Relaxed surfaces of BO5Be5N (P3m1)

Miller indices refer to the conventional cell with roughly a = 2.7 Å, c = 13.2 Å. A slab's termination, or an adsorbate's site, needn't be the most stable one. Unless it was free, the lattice is the bulk crystal's, which may come from another functional.

A (10-10) slab (5 B, 25 Be, 5 N and 25 O atoms), relaxed in r2SCAN with the first 24 atoms held:
60
Lattice="2.6526 0 0 0 13.1269 0 0 0 23.3745" pbc="T T F"
Be 1.326 2.129 9.773
O 1.326 3.763 9.773
Be 1.326 6.524 9.773
O 1.326 8.156 9.773
Be 1.326 10.919 9.773
N 1.326 12.672 9.773
O 1.326 1.583 11.304
Be 1.326 4.328 11.304
O 1.326 5.96 11.304
Be 1.326 8.72 11.304
O 1.326 10.352 11.304
B 1.326 13.088 11.304
Be 0 2.129 12.07
O 0 3.763 12.07
Be 0 6.524 12.07
O 0 8.156 12.07
Be 0 10.919 12.07
N 0 12.672 12.07
O 0 1.583 13.602
Be 0 4.328 13.602
O 0 5.96 13.602
Be 0 8.72 13.602
O 0 10.352 13.602
B 0 13.088 13.602
O 1.326 1.461 6.74
O 1.326 5.931 6.685
O 1.326 10.35 6.707
Be 1.326 4.468 6.906
Be 1.326 8.871 6.921
B 1.326 0.133 7.104
Be 0 6.516 7.326
Be 0 2.121 7.376
O 0 3.728 7.356
O 0 8.163 7.388
Be 0 10.886 7.374
N 0 12.661 7.495
O 0 1.582 8.989
O 0 5.959 8.981
O 0 10.354 8.996
Be 0 4.365 9.071
Be 0 8.735 9.053
B 0 13.107 9.1
O 1.326 3.778 14.34
O 1.326 8.152 14.35
N 1.326 12.671 14.286
Be 1.326 2.153 14.374
Be 1.326 6.537 14.366
Be 1.326 10.938 14.367
O 1.326 1.608 15.907
B 1.326 13.031 15.892
O 1.326 5.953 15.973
O 1.326 10.345 15.973
Be 1.326 4.283 16.066
Be 1.326 8.716 16.07
Be 0 2.211 16.489
Be 0 6.648 16.471
Be 0 11.082 16.463
N 0 12.641 16.492
O 0 3.713 16.678
O 0 8.121 16.676

A (11-20) slab (8 B, 40 Be, 8 N and 40 O atoms), relaxed in r2SCAN:
96
Lattice="4.5944 0 0 0 13.1269 0 0 0 22.704" pbc="T T F"
O 3.032 3.661 6.663
O 1.56 5.9 6.655
O 3.045 8.12 6.66
O 1.56 10.337 6.694
O 1.534 1.457 6.762
Be 2.933 2.155 6.837
Be 1.699 4.404 6.833
Be 2.901 6.624 6.828
Be 1.702 8.84 6.843
Be 2.898 11.057 6.908
N 3.004 12.65 6.895
B 1.72 0.095 7.107
Be 3.836 4.298 7.919
O 3.821 5.943 7.948
Be 0.754 6.504 7.913
Be 3.85 8.706 7.927
O 3.823 1.589 8.041
Be 0.738 2.125 7.999
O 0.771 3.752 7.966
O 0.78 8.147 7.958
O 3.831 10.342 7.993
Be 0.756 10.907 7.967
N 0.747 12.658 8.098
B 3.823 13.081 8.082
O 3.068 3.776 9.336
Be 1.53 4.331 9.347
O 1.52 5.96 9.324
Be 3.064 6.513 9.337
O 3.08 8.145 9.328
Be 1.54 8.702 9.346
O 1.524 1.591 9.372
Be 3.059 2.143 9.378
O 1.533 10.337 9.35
Be 3.067 10.903 9.373
N 3.066 12.673 9.426
B 1.534 13.077 9.43
O 3.83 1.596 10.695
Be 0.763 2.142 10.687
O 0.767 3.777 10.68
Be 3.825 4.334 10.673
O 3.823 5.962 10.677
Be 0.768 6.516 10.67
O 0.777 8.145 10.678
Be 3.834 8.7 10.672
O 3.834 10.334 10.686
Be 0.772 10.898 10.681
N 0.764 12.667 10.702
B 3.825 13.083 10.705
O 1.532 1.596 12.008
Be 3.06 2.142 12.017
O 3.065 3.777 12.024
Be 1.528 4.334 12.031
O 1.526 5.962 12.027
Be 3.065 6.516 12.033
O 3.075 8.145 12.026
Be 1.537 8.7 12.032
O 1.537 10.334 12.018
Be 3.069 10.898 12.023
N 3.061 12.667 12.002
B 1.528 13.083 11.999
O 3.822 1.591 13.332
Be 0.761 2.143 13.326
Be 0.77 10.903 13.331
N 0.769 12.673 13.278
B 3.831 13.077 13.274
O 0.771 3.776 13.368
Be 3.828 4.331 13.357
O 3.817 5.96 13.38
Be 0.767 6.513 13.367
O 0.783 8.145 13.376
Be 3.837 8.702 13.358
O 3.83 10.337 13.353
N 3.045 12.658 14.606
B 1.525 13.081 14.622
O 1.526 1.589 14.663
Be 3.035 2.125 14.705
O 3.069 3.752 14.738
O 3.077 8.147 14.746
O 1.533 10.342 14.711
Be 3.053 10.907 14.737
Be 1.539 4.298 14.785
O 1.524 5.943 14.756
Be 3.051 6.504 14.791
Be 1.553 8.706 14.777
B 4.017 0.095 15.597
Be 0.601 11.057 15.796
N 0.707 12.65 15.809
O 3.831 1.457 15.942
Be 0.635 2.155 15.867
Be 3.996 4.404 15.871
Be 0.604 6.624 15.876
Be 4 8.84 15.861
O 0.734 3.661 16.041
O 3.857 5.9 16.049
O 0.748 8.12 16.044
O 3.857 10.337 16.01

A (10-11) slab (5 B, 25 Be, 5 N and 25 O atoms), relaxed in r2SCAN with the first 24 atoms held:
60
Lattice="2.6526 0 0 1.3263 13.3264 0 0 0 25.1369" pbc="T T F"
O 2.653 9.669 10.484
Be 1.326 5.766 10.579
O 1.326 7.374 10.86
B 2.653 12.365 10.956
O 1.326 0.636 11.236
Be 1.326 10.096 11.336
N 1.326 11.822 11.639
Be 1.326 3.339 11.709
O 1.326 4.947 11.99
Be 2.653 1.041 12.084
O 2.653 2.651 12.366
Be 1.326 7.665 12.466
O 1.326 9.273 12.747
Be 2.653 5.37 12.841
O 2.653 6.978 13.123
B 1.326 11.969 13.219
O 2.653 0.24 13.498
Be 2.653 9.7 13.599
N 2.653 11.426 13.901
Be 2.653 2.943 13.971
Be 1.326 0.645 14.347
O 2.653 4.551 14.253
O 1.326 2.255 14.628
Be 2.653 7.269 14.729
O 1.326 3.355 5.725
Be 2.653 3.022 6.22
Be 1.326 4.303 7.174
O 1.326 5.823 7.434
O 2.653 3.568 7.795
Be 2.653 6.19 8.137
Be 1.326 8.569 8.145
O 1.326 10.076 8.214
O 2.653 7.836 8.546
Be 2.653 10.468 8.943
O 2.653 0.916 8.994
B 1.326 12.891 9.1
Be 2.653 3.801 9.356
N 2.653 12.213 9.388
Be 1.326 1.539 9.699
O 2.653 5.377 9.751
O 1.326 3.058 10.081
Be 2.653 8.05 10.199
O 2.653 8.878 15.042
Be 1.326 4.993 15.072
O 1.326 6.594 15.407
B 2.653 11.565 15.43
Be 1.326 9.269 15.834
O 2.653 13.155 15.808
N 1.326 11.053 16.071
Be 2.653 0.425 16.44
Be 1.326 2.508 16.351
O 1.326 4.141 16.589
O 2.653 1.831 16.892
Be 1.326 6.802 17.139
Be 2.653 4.733 17.192
O 1.326 8.457 17.383
B 1.326 10.904 17.571
O 2.653 6.146 17.673
Be 2.653 9.068 17.978
N 2.653 10.66 18.181

A (11-21) slab (8 B, 40 Be, 8 N and 40 O atoms), relaxed in r2SCAN with the first 36 atoms held:
96
Lattice="4.5944 0 0 2.2972 13.1937 0 0 0 23.8122" pbc="T T F"
O 3.829 9.9 10.012
Be 5.36 10.464 10.069
N 5.36 12.208 10.245
B 3.829 12.622 10.287
O 1.531 1.042 10.45
Be 3.063 1.584 10.504
O 3.063 3.211 10.669
Be 1.531 3.772 10.725
O 1.531 5.396 10.89
Be 3.063 5.957 10.946
O 3.063 7.581 11.11
Be 1.531 8.142 11.167
O 6.126 9.767 11.331
Be 3.063 10.331 11.388
N 3.063 12.075 11.564
B 6.126 12.489 11.606
O 3.829 0.909 11.769
Be 0.766 1.451 11.824
O 0.766 3.077 11.988
Be 3.829 3.639 12.045
O 3.829 5.263 12.209
Be 5.36 5.824 12.266
O 5.36 7.448 12.43
Be 3.829 8.009 12.487
O 3.829 9.633 12.651
Be 5.36 10.198 12.708
N 5.36 11.941 12.884
B 3.829 12.356 12.926
O 1.531 0.775 13.089
Be 3.063 1.318 13.144
O 3.063 2.944 13.308
Be 1.531 3.506 13.365
O 1.531 5.13 13.529
Be 3.063 5.691 13.585
O 3.063 7.315 13.749
Be 1.531 7.876 13.806
O 0.752 3.695 6.621
Be 4.02 4.264 6.826
O 3.799 5.795 6.897
Be 5.187 6.414 7.103
O 5.342 7.944 7.116
Be 3.997 8.632 7.345
O 3.858 10.146 7.357
Be 5.198 10.843 7.62
N 5.315 12.433 7.748
O 1.578 1.192 7.869
Be 2.958 1.913 7.945
Be 1.516 4.044 7.851
O 3.068 3.458 7.954
B 4.042 13.004 8.023
O 1.516 5.694 8.213
Be 3.03 6.227 8.19
O 3.075 7.871 8.422
Be 1.547 8.4 8.418
O 6.124 10.036 8.658
Be 3.05 10.592 8.658
N 3.053 12.333 8.953
B 6.135 12.765 8.952
O 3.833 1.199 9.111
Be 0.744 1.78 9.112
O 0.773 3.356 9.349
Be 3.841 3.921 9.348
O 3.814 5.54 9.566
Be 5.357 6.082 9.588
O 5.371 7.725 9.793
Be 3.836 8.266 9.815
O 6.117 9.493 13.997
Be 3.053 10.029 13.978
N 3.052 11.801 14.152
B 6.129 12.247 14.151
O 3.828 0.613 14.438
Be 0.765 1.205 14.469
O 0.766 2.801 14.688
Be 3.825 3.349 14.753
O 3.823 4.994 14.913
Be 5.353 5.533 14.971
O 5.362 7.187 15.138
Be 3.827 7.702 15.193
O 3.808 9.364 15.344
Be 5.337 9.867 15.383
N 5.296 11.619 15.446
B 3.821 12.048 15.429
O 1.534 0.488 15.769
Be 1.71 3.367 15.842
Be 3.056 1.107 15.87
O 3.045 2.639 15.981
Be 2.901 5.547 16.086
O 1.553 4.83 16.192
Be 1.688 7.739 16.31
O 3.035 7.024 16.423
Be 2.887 9.935 16.482
B 6.178 12.071 16.487
O 6.142 9.232 16.64
N 2.97 11.584 16.688
Be 3.032 13.181 16.993
O 3.775 0.168 17.058
